Relaxed structures from a DFT study of the aqueous cleavage of the Si-N bond of Si(CH2SiH3)(OH)2-NHSiH3 (a cluster model of SiCN) by acid hydrolysis with H3O⁺; 3 further explicit waters

They can include metastable forms and fragments. Learned potentials proposed many of the starting structures.

The reactants' complex (1 C, 20 H, 1 N, 6 O and 3 Si atoms, charge +1, singlet), relaxed in B3LYP-D4 in a continuum of water:
31
pbc="F F F"
O 1.91 -0.255 0.531
Si 0.561 0.528 0.974
O -0.071 1.513 -0.149
C 0.764 1.367 2.587
Si 2.01 2.774 2.668
N -0.735 -0.784 1.181
Si -2.491 -0.26 1.16
O -2.07 -1.178 -2.806
O 1.743 -1.227 -1.962
O -0.093 0.663 -2.674
O -0.468 -2.532 -1.003
H 1.968 -0.646 -0.383
H -0.106 1.245 -1.112
H -0.217 1.766 2.9
H 1.057 0.609 3.336
H 1.638 3.856 1.721
H 2.044 3.337 4.041
H 3.37 2.289 2.321
H -0.541 -1.31 2.047
H -2.587 0.918 2.041
H -2.807 0.05 -0.243
H -3.263 -1.407 1.674
H -2.119 -1.65 -3.651
H -1.599 -1.791 -2.195
H -0.61 -1.5 0.412
H 1.229 -0.517 -2.418
H 2.488 -1.456 -2.537
H -0.096 1.312 -3.394
H -0.873 0.064 -2.826
H 0.405 -2.288 -1.39
H -0.443 -3.489 -0.85

The products' complex (1 C, 20 H, 1 N, 6 O and 3 Si atoms, charge +1, singlet), relaxed in B3LYP-D4 in a continuum of water:
31
pbc="F F F"
O 0.292 -0.869 -1.491
Si -0.181 -1.399 -0.015
O -1.657 -0.791 0.42
C -0.168 -3.245 -0.061
Si -1.203 -4.077 -1.385
N -0.195 1.79 1.919
Si -1.882 2.255 1.386
O 0.305 1.825 -2.036
O 0.751 -0.77 1.186
O 3.115 0.348 0.712
O 1.772 2.674 0.114
H 0.289 0.099 -1.687
H -2.431 -0.995 -0.125
H 0.876 -3.585 -0.183
H -0.509 -3.611 0.924
H -1.25 -5.548 -1.173
H -0.64 -3.822 -2.736
H -2.599 -3.565 -1.364
H -0.019 2.006 2.909
H -2.013 3.669 1.789
H -1.918 2.099 -0.076
H -2.824 1.388 2.112
H 0.63 2.02 -2.93
H -0.593 2.196 -2.008
H 0.031 0.775 1.783
H 3.595 0.021 -0.064
H 1.677 -0.455 0.983
H 0.54 2.288 1.358
H 2.765 1.233 0.449
H 1.291 2.486 -0.728
H 2.154 3.559 0.02

An intermediate (1 C, 20 H, 1 N, 6 O and 3 Si atoms, charge +1, singlet), relaxed in B3LYP-D4 in a continuum of water:
31
pbc="F F F"
O 0.027 0.936 -1.22
Si -0.001 0.513 0.374
O 1.391 0.603 1.286
C -1.598 -0.023 1.17
Si -1.447 -0.488 2.98
N -0.249 2.428 0.807
Si 1.206 3.494 0.633
O 0.325 -1.01 -3.172
O 0.447 -1.336 -0.008
O -1.298 -2.628 -1.588
O 2.523 -1.537 -1.606
H 0.144 0.249 -1.915
H 1.904 -0.208 1.411
H -2.35 0.78 1.091
H -2.008 -0.897 0.639
H -0.483 -1.602 3.169
H -0.975 0.674 3.779
H -2.761 -0.917 3.528
H -0.597 2.509 1.77
H 1.914 3.481 1.925
H 2.039 2.992 -0.473
H 0.706 4.854 0.327
H -1.019 2.775 0.222
H -0.328 -1.665 -2.842
H 0.091 -0.828 -4.094
H -0.242 -1.856 -0.506
H 1.302 -1.471 -0.525
H -1.276 -3.598 -1.594
H -2.233 -2.392 -1.474
H 1.93 -1.416 -2.382
H 2.914 -2.418 -1.711

An intermediate (1 C, 20 H, 1 N, 6 O and 3 Si atoms, charge +1, singlet), relaxed in B3LYP-D4 in a continuum of water:
31
pbc="F F F"
O 0.528 1.544 -1.136
Si -0.422 0.709 -0.025
O -0.146 -0.915 0.201
C -1.98 1.516 0.613
Si -2.973 0.427 1.769
N -1.546 -0.056 -1.688
Si -0.743 -1.383 -2.588
O 3.162 0.679 -1.222
O 2.925 0.234 1.308
O 1.911 -2.136 1.789
O 0.625 1.169 1.324
H 0.189 1.698 -2.028
H 0.502 -1.217 0.866
H -2.644 1.835 -0.207
H -1.704 2.422 1.179
H -3.463 -0.784 1.058
H -4.158 1.152 2.301
H -2.151 -0.018 2.924
H -1.825 0.715 -2.306
H -1.279 -1.389 -3.972
H 0.71 -1.128 -2.636
H -1.066 -2.662 -1.929
H -2.429 -0.403 -1.297
H 3.21 -0.112 -1.783
H 2.234 1.006 -1.314
H 2.72 -0.733 1.491
H 3.155 0.32 0.316
H 1.819 -2.357 2.73
H 2.246 -2.942 1.364
H 0.632 2.115 1.53
H 1.961 0.693 1.369
